Relaxed structures from a DFT study of interstitial H near the interface of orthorhombic Hf0.5Zr0.5O2(100) on amorphous SiO2

They can include metastable forms and reference structures, such as a clean host or a free molecule. Learned potentials proposed many of the starting structures, and made any amorphous part.

A periodic cell (HHf25O174Si37Zr25, charge +1), relaxed in r2SCAN:
262
Lattice="11.3069 0 0 0.0483 11.343 0 0 0 25.8547" pbc="T T T"
O 9.681 7.992 0
O 11.18 10.28 0.035
O 6.728 1.07 0.162
O 2.869 6.013 0.153
O 4.94 7.659 0.222
O 9.303 1.88 0.28
O 0.339 6.781 0.308
O 7.261 8.843 0.256
O 4.87 4.111 0.403
O 2.442 10.923 0.371
Zr 2.426 1.845 0.947
Zr 9.114 4.119 0.937
Hf 1.091 4.975 0.935
Hf 3.551 9.299 1.045
Zr 11.293 8.608 1.179
Zr 4.643 5.844 1.279
Zr 6.833 10.697 1.271
Hf 10.466 0.615 1.434
Hf 5.913 2.777 1.357
Hf 8.23 7.399 1.393
O 8.798 10.74 1.744
O 4.255 1.593 1.781
O 10.919 3.684 1.822
O 6.595 6.195 1.851
O 1.861 8.446 1.876
O 7.693 3.322 2.428
O 2.033 3.413 2.445
O 5.326 10.09 2.412
O 0.941 1.091 2.462
O 8.9 5.61 2.579
O 9.915 7.929 2.553
O 6.49 1.026 2.75
O 3.216 5.589 2.658
O 4.165 7.923 2.654
O 11.042 10.237 2.686
O 0.707 6.125 2.929
O 5.295 4.024 3.009
O 7.489 8.672 2.971
O 3.016 10.727 3.033
O 9.79 1.62 3.113
Zr 4.601 0.511 3.617
Zr 0.268 2.855 3.611
Zr 7.064 5.118 3.641
Zr 2.427 7.333 3.608
Zr 9.271 9.703 3.712
Hf 7.954 1.82 4.017
Hf 3.436 4.082 4.011
Hf 10.312 6.305 4.002
Hf 5.651 8.596 3.957
Hf 1.261 10.889 3.978
O 3.503 1.989 4.467
O 10.339 4.245 4.515
O 5.824 6.535 4.465
O 1.246 8.798 4.495
O 8.097 11.105 4.533
O 0.516 1.287 5.037
O 5.072 10.345 5.048
O 7.303 3.563 5.065
O 2.762 5.817 5.119
O 9.579 8.097 5.054
O 1.686 3.558 5.236
O 8.475 5.837 5.216
O 6.189 1.301 5.347
O 3.946 8.09 5.261
O 10.716 10.39 5.276
O 4.693 4.254 5.72
O 0.191 6.526 5.714
O 6.967 8.818 5.682
O 2.48 11.084 5.723
O 9.174 2.022 5.765
Zr 2.32 1.804 6.285
Zr 9.118 4.092 6.29
Zr 4.589 6.35 6.27
Zr 0.081 8.638 6.26
Zr 6.868 10.895 6.289
Hf 10.376 0.642 6.606
Hf 1.373 5.138 6.641
Hf 8.139 7.434 6.581
Hf 3.666 9.687 6.612
Hf 5.872 2.887 6.663
O 6.447 6.239 7.106
O 1.935 8.57 7.127
O 4.149 1.748 7.214
O 10.96 3.979 7.169
O 8.689 10.849 7.186
O 0.832 1.138 7.608
O 9.902 7.968 7.647
O 7.638 3.443 7.73
O 3.154 5.66 7.687
O 5.423 10.244 7.7
O 8.803 5.7 7.846
O 11.046 10.226 7.838
O 2.004 3.399 7.947
O 4.289 7.988 7.865
O 6.538 1.168 8
O 0.762 6.281 8.337
O 7.53 8.573 8.333
O 9.777 1.764 8.441
O 5.257 3.979 8.425
O 3.076 10.834 8.375
Zr 6.964 5.237 8.903
Zr 2.498 7.438 8.854
Zr 9.235 9.756 8.893
Zr 4.754 0.647 8.976
Zr 0.18 2.909 8.952
Hf 1.225 10.861 9.134
Hf 10.225 6.455 9.184
Hf 3.438 4.064 9.327
Hf 5.723 8.721 9.276
Hf 7.944 1.944 9.356
O 5.715 6.64 9.677
O 1.244 8.8 9.67
O 10.344 4.397 9.848
O 3.564 1.997 10.011
O 8.299 11.291 9.998
O 0.648 1.244 10.124
O 2.749 5.839 10.249
O 9.629 8.183 10.243
O 7.314 3.721 10.423
O 8.431 6.003 10.405
O 10.74 10.409 10.394
O 5.071 10.453 10.35
O 3.895 8.213 10.529
O 6.207 1.456 10.647
O 1.622 3.564 10.637
O 7.03 8.989 10.934
O 0.073 6.615 11.021
O 4.684 4.322 11.053
O 2.301 10.895 11.086
O 9.181 2.235 11.164
Zr 4.492 6.4 11.44
Zr 2.192 1.607 11.508
Zr 9.053 4.31 11.51
Zr 0.189 8.717 11.474
Hf 10.014 0.448 11.691
Zr 6.776 10.982 11.707
Hf 1.247 5.284 11.843
Hf 8.262 7.592 11.825
Hf 5.93 3.074 12.109
Hf 3.502 9.558 12.081
O 6.416 6.415 12.151
O 1.912 8.415 12.351
O 10.881 4.033 12.532
O 0.295 1.515 12.626
O 8.485 11.15 12.631
O 3.016 5.868 12.814
O 9.906 8.237 12.874
O 3.409 0.953 13.044
O 8.799 5.852 13.006
O 10.999 10.385 13.004
O 6.073 1.294 13.147
O 4.641 7.801 13.147
O 5.151 10.41 13.13
O 7.456 3.855 13.242
O 1.906 3.324 13.283
Si 0.294 2.908 13.425
O 7.308 8.354 13.507
O 4.532 3.43 13.565
Si 6.13 7.299 13.557
Si 4.792 0.538 13.806
O 0.817 5.929 13.766
Si 10.308 9.32 14.031
Si 7.823 5.203 14.159
Si 2.3 6.177 14.301
O 2.616 9.999 14.306
Si 3.177 3.551 14.396
H 2.309 10.913 14.407
O 6.502 6.09 14.614
O 0.263 8.712 14.845
O 11.055 2.704 14.88
O 2.584 7.522 15.149
O 9.175 9.629 15.137
O 2.921 4.949 15.162
Si 1.794 8.912 15.273
O 4.739 0.689 15.433
O 2.866 2.396 15.495
O 8.691 5.011 15.502
O 0.41 0.299 15.977
Si 11.093 1.78 16.204
Si 4.105 1.865 16.395
O 5.076 3.17 16.546
O 9.505 7.378 16.463
O 9.546 1.563 16.602
Si 9.17 8.963 16.635
Si 9.413 5.786 16.745
O 1.719 9.528 16.774
O 10.816 5.028 17.047
Si 0.495 10.523 17.192
O 0.578 2.653 17.306
O 7.519 3.06 17.324
O 7.743 9.158 17.417
O 10.395 9.728 17.401
Si 6.065 3.576 17.767
O 3.666 1.421 17.892
Si 8.727 2.158 17.863
Si 11.106 3.825 18.117
O 8.652 5.575 18.137
O 6.117 5.151 18.162
O 0.734 0.05 18.52
O 8.123 0.916 18.678
O 9.763 3.093 18.698
Si 7.054 8.917 18.898
Si 7.348 5.812 19.027
O 5.581 2.733 19.057
O 5.443 9.059 19.183
O 0.692 4.341 19.329
O 7.309 7.386 19.297
Si 4.259 1.855 19.364
O 1.292 6.912 19.685
O 7.774 9.952 19.906
Si 8.434 0.051 20.002
O 0.583 9.39 20.032
Si 0.295 10.961 20.008
O 4.704 0.532 20.15
O 10.048 11.211 20.191
O 3.304 2.675 20.401
O 7.487 5.067 20.446
Si 1.174 5.447 20.371
O 3.088 8.738 20.441
Si 1.552 8.246 20.573
Si 4.694 8.797 20.623
O 2.638 5.114 20.935
O 0.997 0.455 21.143
O 5.091 4.379 21.201
O 7.925 0.895 21.253
Si 3.58 3.923 21.437
O 5.206 7.442 21.352
Si 4.688 0.161 21.733
Si 6.589 4.624 21.713
O 0.18 5.533 21.651
O 5.088 9.939 21.709
O 1.043 7.962 22.089
O 7.214 3.262 22.29
O 3.259 0.401 22.384
Si 7.218 1.666 22.444
Si 1.693 0.66 22.57
O 5.723 1.071 22.577
Si 0.442 6.632 22.82
O 6.504 5.772 22.854
Si 5.471 7.023 22.897
O 3.393 3.683 23.035
O 1.407 2.144 23.153
O 4.089 6.685 23.652
O 10.391 6.774 23.676
O 6.177 8.224 23.748
O 1.214 10.93 23.675
O 8.088 1.386 23.786
O 1.609 6.22 23.845
Si 2.522 2.859 24.13
Si 2.82 6.949 24.655
O 3.318 1.737 24.965
O 2.653 8.479 25.156
Si 5.882 8.684 25.25
Si 7.926 1.902 25.282
Si 10.187 6.446 25.264
Si 1.133 11.108 25.261
O 1.878 3.59 25.485
O 10.685 4.797 25.516
O 7.436 3.406 25.639
O 5.208 10.11 25.633
O 0.592 1.235 25.788
O 8.64 5.901 25.814

A periodic cell (HHf25O174Si37Zr25, charge -1), relaxed in r2SCAN:
262
Lattice="11.3069 0 0 0.0483 11.343 0 0 0 25.8547" pbc="T T T"
O 9.674 7.991 0
O 11.174 10.269 0.025
O 6.72 1.057 0.148
O 2.857 6.002 0.195
O 4.931 7.644 0.237
O 7.252 8.834 0.244
O 9.3 1.871 0.27
O 0.321 6.771 0.322
O 4.875 4.117 0.389
O 2.432 10.917 0.378
Zr 9.099 4.114 0.933
Hf 1.073 4.961 0.939
Zr 2.412 1.843 0.956
Hf 3.548 9.307 1.081
Zr 11.291 8.607 1.185
Hf 5.905 2.773 1.347
Zr 4.643 5.83 1.308
Zr 6.831 10.687 1.27
Hf 10.46 0.613 1.435
Hf 8.226 7.399 1.398
O 8.797 10.739 1.723
O 4.246 1.594 1.764
O 10.903 3.672 1.811
O 6.595 6.192 1.847
O 1.853 8.437 1.878
O 7.686 3.318 2.412
O 2.019 3.425 2.423
O 5.315 10.086 2.399
O 0.937 1.094 2.458
O 8.896 5.608 2.57
O 9.912 7.926 2.552
O 6.477 1.027 2.727
O 3.224 5.59 2.691
O 4.153 7.922 2.659
O 11.038 10.238 2.672
O 0.702 6.108 2.926
O 7.48 8.679 2.945
O 5.288 4.025 2.991
O 3.009 10.719 3.011
O 9.783 1.616 3.102
Zr 4.598 0.516 3.618
Zr 0.26 2.861 3.618
Zr 7.062 5.119 3.65
Zr 2.422 7.329 3.63
Zr 9.27 9.702 3.72
Hf 7.943 1.818 4.013
Hf 3.429 4.083 4.034
Hf 10.309 6.301 4.012
Hf 5.65 8.594 3.961
Hf 1.256 10.889 3.979
O 3.478 1.989 4.434
O 10.326 4.237 4.502
O 5.825 6.534 4.453
O 1.24 8.801 4.485
O 8.074 11.105 4.49
O 0.503 1.294 5.032
O 9.57 8.097 5.042
O 5.058 10.344 5.02
O 7.292 3.563 5.056
O 2.746 5.823 5.138
O 1.676 3.566 5.229
O 8.475 5.83 5.208
O 10.712 10.396 5.245
O 6.17 1.308 5.309
O 3.945 8.085 5.252
O 6.962 8.817 5.65
O 9.157 2.017 5.749
O 4.682 4.258 5.708
O 0.18 6.521 5.71
O 2.469 11.089 5.703
Zr 2.305 1.813 6.294
Zr 9.107 4.089 6.306
Zr 4.575 6.356 6.295
Zr 0.072 8.645 6.272
Zr 6.85 10.905 6.281
Hf 10.372 0.642 6.609
Hf 8.122 7.433 6.584
Hf 3.649 9.688 6.61
Hf 5.868 2.889 6.669
Hf 1.365 5.149 6.675
O 6.435 6.223 7.093
O 1.932 8.548 7.109
O 8.692 10.828 7.111
O 4.137 1.751 7.158
O 10.949 3.977 7.159
O 0.833 1.146 7.618
O 9.892 7.964 7.622
O 5.408 10.245 7.64
O 7.636 3.445 7.73
O 3.153 5.666 7.705
O 8.784 5.703 7.84
O 11.059 10.229 7.787
O 6.519 1.192 7.946
O 1.987 3.412 7.937
O 4.282 7.989 7.85
O 7.506 8.549 8.291
O 3.062 10.826 8.35
O 9.767 1.746 8.413
O 5.246 3.961 8.421
O 0.753 6.283 8.353
Zr 6.958 5.236 8.933
Zr 2.508 7.465 8.895
Zr 9.198 9.764 8.868
Zr 4.753 0.658 8.96
Zr 0.172 2.899 8.97
Hf 1.217 10.854 9.147
Hf 10.202 6.448 9.191
Hf 3.427 4.066 9.349
Hf 5.712 8.716 9.283
Hf 7.936 1.936 9.365
O 1.219 8.817 9.642
O 5.69 6.607 9.674
O 10.296 4.366 9.805
O 8.133 11.265 9.814
O 3.511 1.996 9.932
O 0.603 1.228 10.163
O 9.616 8.186 10.206
O 5.173 10.481 10.227
O 2.721 5.852 10.263
O 10.661 10.442 10.27
O 7.308 3.733 10.448
O 8.418 6.01 10.416
O 3.913 8.221 10.523
O 6.168 1.498 10.634
O 1.599 3.572 10.627
O 7.03 8.958 10.897
O 9.195 2.219 11.128
O 4.644 4.297 11.065
O 11.245 6.536 11.055
O 2.354 10.904 11.098
Zr 2.229 1.595 11.522
Zr 9.064 4.322 11.515
Zr 4.457 6.422 11.457
Zr 0.112 8.713 11.467
Zr 6.772 10.979 11.64
Hf 10.174 0.457 11.684
Hf 1.235 5.308 11.86
Hf 8.28 7.646 11.876
Hf 5.941 3.099 12.15
O 6.379 6.388 12.171
O 1.857 8.205 12.242
Hf 3.348 9.506 12.31
O 8.557 11.069 12.411
O 10.884 4.011 12.535
O 0.373 1.542 12.687
O 11.275 10.336 12.692
O 3.006 5.853 12.849
O 9.809 8.511 12.863
O 3.567 1.161 12.955
O 8.831 5.909 13.027
O 5.161 10.458 13.05
O 6.175 1.313 13.161
O 4.605 7.784 13.184
O 1.955 3.381 13.282
O 7.509 3.894 13.256
Si 0.354 2.947 13.461
O 7.228 8.394 13.466
O 4.62 3.545 13.643
Si 6.105 7.291 13.56
Si 4.848 0.567 13.768
O 0.782 5.884 13.781
Si 10.246 9.709 14.053
O 2.71 9.941 14.147
Si 7.868 5.246 14.18
Si 2.254 6.196 14.324
Si 3.219 3.617 14.405
H 10.028 11.152 14.366
O 6.543 6.123 14.642
O 0.242 8.998 14.799
O 11.153 2.775 14.936
Si 1.814 9.044 15.145
O 2.909 4.99 15.2
O 2.445 7.541 15.156
O 9.042 9.296 15.174
O 4.781 0.714 15.398
O 2.909 2.443 15.487
O 8.724 5.047 15.537
O 0.498 0.346 16.011
Si 11.153 1.791 16.218
Si 4.131 1.866 16.368
O 9.588 1.596 16.587
O 5.11 3.162 16.585
O 9.705 7.297 16.702
Si 9.248 8.861 16.679
O 1.808 9.568 16.706
Si 9.465 5.724 16.827
O 10.827 4.903 17.125
Si 0.569 10.511 17.148
O 0.621 2.589 17.393
O 7.549 3.028 17.368
O 10.445 9.753 17.371
O 7.838 9.027 17.538
Si 6.093 3.538 17.811
O 3.689 1.402 17.868
Si 8.752 2.097 17.867
Si 11.114 3.723 18.202
O 8.664 5.482 18.2
O 6.137 5.103 18.253
O 0.858 11.317 18.533
O 8.137 0.821 18.632
O 9.774 2.981 18.778
Si 7.115 8.83 18.98
O 5.611 2.666 19.087
Si 7.386 5.745 19.109
O 5.488 8.958 19.21
Si 4.265 1.807 19.346
O 0.675 4.245 19.431
O 7.364 7.31 19.448
O 1.252 6.841 19.704
Si 8.451 0.013 19.992
O 7.765 9.922 19.991
Si 0.314 10.905 19.99
O 4.674 0.47 20.133
O 0.56 9.326 20.068
O 10.066 11.173 20.171
O 3.319 2.64 20.389
Si 1.168 5.389 20.416
O 3.084 8.655 20.39
O 7.528 4.977 20.52
Si 1.546 8.184 20.566
Si 4.685 8.717 20.616
O 2.65 5.082 20.95
O 1.002 0.398 21.144
O 7.973 0.931 21.214
O 5.1 4.344 21.21
Si 3.59 3.881 21.432
O 5.172 7.372 21.38
Si 4.677 0.099 21.714
O 0.194 5.481 21.71
O 5.037 9.87 21.704
Si 6.586 4.572 21.763
O 1.087 7.908 22.103
O 3.267 0.388 22.388
Si 7.232 1.608 22.442
O 7.17 3.209 22.373
O 5.757 0.964 22.546
Si 1.695 0.63 22.565
O 6.49 5.731 22.893
Si 0.458 6.605 22.853
Si 5.452 6.978 22.928
O 3.398 3.64 23.029
O 1.403 2.117 23.139
O 4.079 6.639 23.692
O 10.396 6.781 23.684
O 1.221 10.908 23.679
O 8.098 1.32 23.787
O 6.154 8.196 23.756
O 1.607 6.191 23.894
Si 2.511 2.833 24.128
Si 2.817 6.933 24.697
O 3.305 1.716 24.965
O 2.648 8.468 25.169
Si 7.924 1.88 25.272
Si 10.178 6.444 25.271
Si 5.863 8.668 25.258
Si 1.13 11.098 25.265
O 1.868 3.58 25.471
O 10.673 4.791 25.507
O 7.435 3.389 25.613
O 5.193 10.097 25.63
O 0.585 1.227 25.78
O 8.629 5.898 25.807

A periodic cell (HHf25O174Si37Zr25, charge -1), relaxed in r2SCAN:
262
Lattice="11.3069 0 0 0.0483 11.343 0 0 0 25.8547" pbc="T T T"
O 11.185 10.271 0.04
O 6.734 1.065 0.142
O 2.868 6.005 0.186
O 4.941 7.65 0.228
O 7.265 8.839 0.233
O 9.314 1.876 0.263
O 0.338 6.778 0.313
O 4.894 4.128 0.379
O 2.448 10.921 0.366
Zr 9.113 4.119 0.936
Hf 1.088 4.97 0.949
Zr 2.421 1.848 0.954
Hf 3.562 9.312 1.071
Zr 11.302 8.605 1.192
Hf 5.916 2.783 1.341
Zr 4.654 5.838 1.305
Zr 6.846 10.693 1.263
Hf 10.467 0.619 1.437
Hf 8.238 7.406 1.393
O 4.261 1.602 1.75
O 8.808 10.747 1.722
O 10.916 3.68 1.811
O 6.606 6.208 1.845
O 1.867 8.448 1.875
O 0.948 1.097 2.449
O 7.695 3.325 2.408
O 2.032 3.429 2.42
O 5.321 10.088 2.375
O 8.908 5.616 2.569
O 9.919 7.93 2.553
O 6.49 1.027 2.728
O 3.225 5.597 2.679
O 4.167 7.925 2.65
O 11.041 10.243 2.687
O 0.711 6.123 2.921
O 7.495 8.7 2.935
O 5.3 4.043 2.978
O 3.018 10.728 2.993
O 9.793 1.629 3.096
Zr 4.602 0.52 3.608
Zr 0.273 2.866 3.619
Zr 7.078 5.128 3.646
Zr 2.436 7.341 3.629
Zr 9.283 9.704 3.729
Hf 5.666 8.605 3.947
Hf 7.956 1.825 4.013
Hf 3.445 4.094 4.028
Hf 10.322 6.308 4.016
Hf 1.268 10.896 3.978
O 3.502 2.008 4.419
O 5.842 6.545 4.447
O 10.341 4.249 4.497
O 1.261 8.809 4.494
O 8.114 11.118 4.502
O 0.516 1.299 5.013
O 7.31 3.572 5.047
O 9.591 8.105 5.045
O 5.084 10.35 4.989
O 2.765 5.831 5.132
O 1.691 3.578 5.223
O 8.488 5.842 5.209
O 3.956 8.095 5.239
O 6.204 1.312 5.318
O 10.742 10.395 5.29
O 6.991 8.828 5.636
O 9.18 2.03 5.747
O 4.71 4.275 5.698
O 0.205 6.539 5.709
O 2.506 11.113 5.667
Zr 2.317 1.824 6.284
Zr 9.118 4.096 6.306
Zr 4.601 6.368 6.279
Zr 0.089 8.649 6.295
Zr 6.88 10.908 6.287
Hf 10.371 0.651 6.631
Hf 8.147 7.454 6.588
Hf 3.663 9.708 6.584
Hf 5.889 2.897 6.662
Hf 1.39 5.162 6.673
O 4.161 1.77 7.132
O 10.968 4.018 7.149
O 6.448 6.27 7.1
O 1.942 8.579 7.133
O 8.707 10.839 7.156
O 0.841 1.159 7.576
O 9.923 7.958 7.626
O 5.411 10.251 7.581
O 7.646 3.455 7.72
O 3.174 5.694 7.704
O 8.778 5.71 7.831
O 4.304 8.002 7.826
O 2.019 3.433 7.924
O 11.045 10.252 7.896
O 6.542 1.195 7.97
O 7.556 8.597 8.292
O 3.064 10.867 8.295
O 9.781 1.78 8.415
O 5.262 3.985 8.406
O 0.78 6.295 8.368
Zr 4.742 0.692 8.935
Zr 6.949 5.243 8.94
Zr 2.567 7.471 8.889
Zr 9.236 9.792 8.944
Zr 0.2 2.92 8.953
Hf 10.205 6.408 9.156
Hf 5.738 8.714 9.243
Hf 1.262 10.872 9.19
Hf 7.956 1.955 9.385
Hf 3.455 4.103 9.357
O 5.684 6.615 9.679
O 1.271 8.823 9.685
O 10.244 4.333 9.768
O 3.57 2.075 9.921
O 8.273 11.309 9.904
O 0.682 1.268 10.072
O 5.262 10.495 10.098
O 9.662 8.164 10.201
O 2.772 5.878 10.279
O 7.328 3.743 10.434
O 8.41 6.033 10.415
O 3.943 8.278 10.502
O 10.758 10.407 10.547
O 6.173 1.512 10.634
O 1.618 3.641 10.62
O 7.046 8.957 10.883
O 11.203 6.435 11.047
O 2.545 11.007 10.964
O 4.683 4.336 11.083
O 9.166 2.235 11.208
Zr 0.188 8.509 11.419
Zr 2.233 1.641 11.472
Zr 9.089 4.343 11.516
Zr 4.441 6.485 11.497
Zr 6.627 10.982 11.656
Hf 9.979 0.443 11.83
Hf 8.262 7.661 11.842
Hf 1.33 5.372 11.924
Hf 5.927 3.096 12.149
O 1.95 7.745 12.091
O 6.399 6.47 12.161
Hf 3.089 9.452 12.307
H 1.183 9.864 12.368
O 0.373 1.591 12.524
O 10.898 4.067 12.542
O 8.33 11.107 12.509
O 9.892 8.592 12.808
O 4.962 10.447 12.948
O 3.388 1.155 13.045
O 3.148 5.723 12.979
O 8.83 5.951 13.034
O 6.021 1.277 13.14
O 7.494 3.92 13.235
O 4.602 7.796 13.226
O 1.938 3.393 13.293
Si 0.345 2.931 13.397
O 7.275 8.415 13.498
Si 6.113 7.338 13.57
O 10.603 10.986 13.58
O 4.609 3.474 13.659
Si 4.698 0.527 13.752
O 0.862 5.878 13.845
Si 10.244 9.54 14.124
Si 7.849 5.263 14.158
O 2.677 9.814 14.226
Si 3.207 3.553 14.42
Si 2.341 6.114 14.415
O 6.538 6.147 14.635
O 11.102 2.666 14.847
O 0.254 8.819 14.756
Si 1.807 8.926 15.232
O 9.08 9.518 15.249
O 2.924 4.888 15.302
O 2.487 7.451 15.283
O 4.712 0.623 15.395
O 2.87 2.373 15.496
O 8.7 5.023 15.514
O 0.42 0.274 16.039
Si 11.106 1.747 16.168
Si 4.095 1.792 16.366
O 9.544 1.568 16.556
O 5.09 3.082 16.567
O 9.587 7.326 16.585
Si 9.196 8.895 16.727
Si 9.423 5.737 16.784
O 1.719 9.492 16.768
O 10.804 4.952 17.091
Si 0.524 10.488 17.21
O 0.575 2.598 17.309
O 7.527 3.014 17.358
O 7.771 9.061 17.525
O 10.413 9.704 17.46
Si 8.736 2.09 17.846
Si 6.061 3.505 17.784
O 3.67 1.351 17.882
Si 11.099 3.741 18.138
O 6.105 5.079 18.204
O 8.636 5.518 18.166
O 8.145 0.814 18.633
O 0.821 11.328 18.565
O 9.763 2.998 18.726
Si 7.06 8.842 18.98
O 5.587 2.655 19.077
Si 7.34 5.74 19.064
O 5.444 8.997 19.222
Si 4.25 1.789 19.349
O 0.664 4.26 19.37
O 7.292 7.307 19.395
O 1.234 6.852 19.693
Si 8.429 0.009 20
O 7.755 9.909 19.983
Si 0.288 10.911 20.029
O 0.538 9.333 20.088
O 4.68 0.47 20.157
O 10.04 11.171 20.218
O 3.3 2.628 20.384
Si 1.153 5.386 20.383
O 3.059 8.67 20.405
O 7.497 4.979 20.476
Si 1.525 8.185 20.573
Si 4.657 8.736 20.635
O 2.636 5.075 20.909
O 0.984 0.414 21.162
O 7.92 0.92 21.209
O 5.08 4.344 21.192
Si 3.571 3.879 21.416
O 5.161 7.386 21.374
Si 4.666 0.109 21.741
Si 6.57 4.574 21.733
O 0.191 5.468 21.689
O 5.016 9.877 21.732
O 1.071 7.897 22.103
O 7.161 3.215 22.344
O 3.251 0.403 22.395
Si 7.214 1.617 22.447
Si 1.681 0.643 22.582
O 5.74 0.976 22.58
Si 0.456 6.582 22.845
O 6.489 5.734 22.862
Si 5.453 6.981 22.919
O 3.377 3.651 23.014
O 1.386 2.129 23.152
O 4.083 6.639 23.683
O 10.397 6.761 23.678
O 6.166 8.191 23.747
O 1.211 10.909 23.683
O 8.103 1.341 23.777
O 1.614 6.179 23.879
Si 2.507 2.846 24.128
Si 2.819 6.932 24.688
O 3.309 1.728 24.955
O 2.653 8.467 25.157
Si 5.876 8.671 25.248
Si 7.937 1.89 25.268
Si 10.19 6.445 25.271
Si 1.136 11.1 25.27
O 1.874 3.589 25.475
O 10.686 4.796 25.512
O 7.449 3.398 25.608
O 5.205 10.101 25.611
O 0.593 1.23 25.778
O 8.64 5.902 25.807
O 9.688 7.994 25.85
